Relaxed structures from a DFT study of SiF3 adsorbed on Mo(111)

They can include metastable forms and reference structures, such as a clean host or a free molecule. Learned potentials proposed many of the starting structures, and made any amorphous part.

A slab (F3Mo84Si), relaxed in rev-vdW-DF2 with the first 42 atoms held:
88
Lattice="11.7814 0 0 -5.8907 10.203 0 0 0 25" pbc="T T F"
Mo 9.257 0.486 6
Mo 1.683 1.943 6
Mo 5.891 3.401 6
Mo -1.683 4.859 6
Mo 2.525 6.316 6
Mo 6.732 7.774 6
Mo -0.841 9.231 6
Mo 6.732 0.972 6.909
Mo -0.841 2.429 6.909
Mo 3.366 3.887 6.909
Mo 7.574 5.344 6.909
Mo 0 6.802 6.909
Mo 4.208 8.26 6.909
Mo -3.366 9.717 6.909
Mo 0 0 7.818
Mo 4.208 1.458 7.818
Mo 8.415 2.915 7.818
Mo 0.842 4.373 7.818
Mo 5.049 5.83 7.818
Mo -2.525 7.288 7.818
Mo 1.683 8.745 7.818
Mo 9.257 0.486 8.727
Mo 1.683 1.943 8.727
Mo 5.891 3.401 8.727
Mo -1.683 4.859 8.727
Mo 2.525 6.316 8.727
Mo 6.732 7.774 8.727
Mo -0.841 9.231 8.727
Mo 6.732 0.972 9.636
Mo -0.841 2.429 9.636
Mo 3.366 3.887 9.636
Mo 7.574 5.344 9.636
Mo 0 6.802 9.636
Mo 4.208 8.26 9.636
Mo -3.366 9.717 9.636
Mo 0 0 10.545
Mo 4.208 1.458 10.545
Mo 8.415 2.915 10.545
Mo 0.842 4.373 10.545
Mo 5.049 5.83 10.545
Mo -2.525 7.288 10.545
Mo 1.683 8.745 10.545
Mo 9.255 0.488 11.465
Mo 1.684 1.946 11.463
Mo 5.89 3.402 11.482
Mo -1.682 4.857 11.464
Mo 2.526 6.318 11.465
Mo 6.731 7.771 11.465
Mo -0.842 9.232 11.464
Mo 6.729 0.968 12.418
Mo -0.84 2.426 12.389
Mo 3.365 3.885 12.415
Mo 7.572 5.338 12.415
Mo -0.002 6.799 12.4
Mo 4.203 8.257 12.39
Mo -3.369 9.709 12.389
Mo 4.199 1.452 13.279
Mo 8.415 2.914 13.281
Mo 0.845 4.372 13.284
Mo 5.041 5.833 13.282
Mo -2.535 7.28 13.284
Mo 1.676 8.751 13.284
Mo 5.885 10.201 13.282
Mo 9.255 0.506 14.293
Mo 1.691 1.929 14.287
Mo -1.676 4.841 14.287
Mo 2.525 6.332 14.293
Mo 6.705 7.763 14.289
Mo -0.866 9.227 14.29
Mo 5.885 3.396 14.377
Mo 6.734 0.934 15.027
Mo -0.833 2.426 15.015
Mo 3.326 3.891 15.027
Mo 7.594 5.365 15.025
Mo -0.008 6.8 15.015
Mo 4.196 8.271 15.015
Mo -3.382 9.701 15.012
Mo 0.844 4.377 15.742
Mo -2.536 7.271 15.742
Mo 1.663 8.75 15.741
Mo 5.883 10.2 15.737
Mo 4.125 1.377 15.783
Mo 8.511 2.895 15.783
Mo 4.999 5.921 15.78
Si 5.881 3.392 16.852
F 4.942 2.304 17.762
F 7.295 3.123 17.76
F 5.409 4.751 17.759

A slab (F3Mo84Si), relaxed in rev-vdW-DF2 with the first 42 atoms held:
88
Lattice="11.7814 0 0 -5.8907 10.203 0 0 0 25" pbc="T T F"
Mo 9.257 0.486 6
Mo 1.683 1.943 6
Mo 5.891 3.401 6
Mo -1.683 4.859 6
Mo 2.525 6.316 6
Mo 6.732 7.774 6
Mo -0.841 9.231 6
Mo 6.732 0.972 6.909
Mo -0.841 2.429 6.909
Mo 3.366 3.887 6.909
Mo 7.574 5.344 6.909
Mo 0 6.802 6.909
Mo 4.208 8.26 6.909
Mo -3.366 9.717 6.909
Mo 0 0 7.818
Mo 4.208 1.458 7.818
Mo 8.415 2.915 7.818
Mo 0.842 4.373 7.818
Mo 5.049 5.83 7.818
Mo -2.525 7.288 7.818
Mo 1.683 8.745 7.818
Mo 9.257 0.486 8.727
Mo 1.683 1.943 8.727
Mo 5.891 3.401 8.727
Mo -1.683 4.859 8.727
Mo 2.525 6.316 8.727
Mo 6.732 7.774 8.727
Mo -0.841 9.231 8.727
Mo 6.732 0.972 9.636
Mo -0.841 2.429 9.636
Mo 3.366 3.887 9.636
Mo 7.574 5.344 9.636
Mo 0 6.802 9.636
Mo 4.208 8.26 9.636
Mo -3.366 9.717 9.636
Mo 0 0 10.545
Mo 4.208 1.458 10.545
Mo 8.415 2.915 10.545
Mo 0.842 4.373 10.545
Mo 5.049 5.83 10.545
Mo -2.525 7.288 10.545
Mo 1.683 8.745 10.545
Mo 9.257 0.485 11.468
Mo 1.682 1.944 11.467
Mo 5.89 3.401 11.468
Mo -1.685 4.857 11.468
Mo 2.526 6.315 11.466
Mo 6.733 7.774 11.466
Mo -0.842 9.233 11.469
Mo -0.002 6.798 12.312
Mo 6.733 0.963 12.402
Mo -0.839 2.428 12.402
Mo 3.36 3.881 12.402
Mo 7.574 5.346 12.403
Mo 4.201 8.258 12.401
Mo -3.368 9.706 12.401
Mo 4.2 1.458 13.294
Mo 8.408 2.913 13.294
Mo 0.833 4.382 13.295
Mo 5.047 5.828 13.293
Mo -2.517 7.284 13.296
Mo 1.671 8.734 13.296
Mo 5.887 10.202 13.292
Mo 9.238 0.473 14.289
Mo 1.67 1.954 14.29
Mo 5.883 3.399 14.29
Mo -1.695 4.852 14.265
Mo 2.526 6.312 14.261
Mo 6.741 7.768 14.287
Mo -0.852 9.232 14.263
Mo 6.726 0.953 15.029
Mo -0.844 2.437 15.026
Mo 3.346 3.89 15.031
Mo 7.58 5.351 15.032
Mo -0.005 6.796 14.994
Mo 4.191 8.256 15.025
Mo -3.368 9.702 15.028
Mo 4.192 1.457 15.741
Mo 8.406 2.902 15.742
Mo 5.046 5.831 15.742
Mo 5.879 10.198 15.738
Mo 0.846 4.332 15.804
Mo -2.581 7.293 15.812
Mo 1.697 8.772 15.801
Si -0.033 6.798 17.42
F -1.512 7.074 18.119
F 0.427 5.397 18.165
F 0.908 7.914 18.186
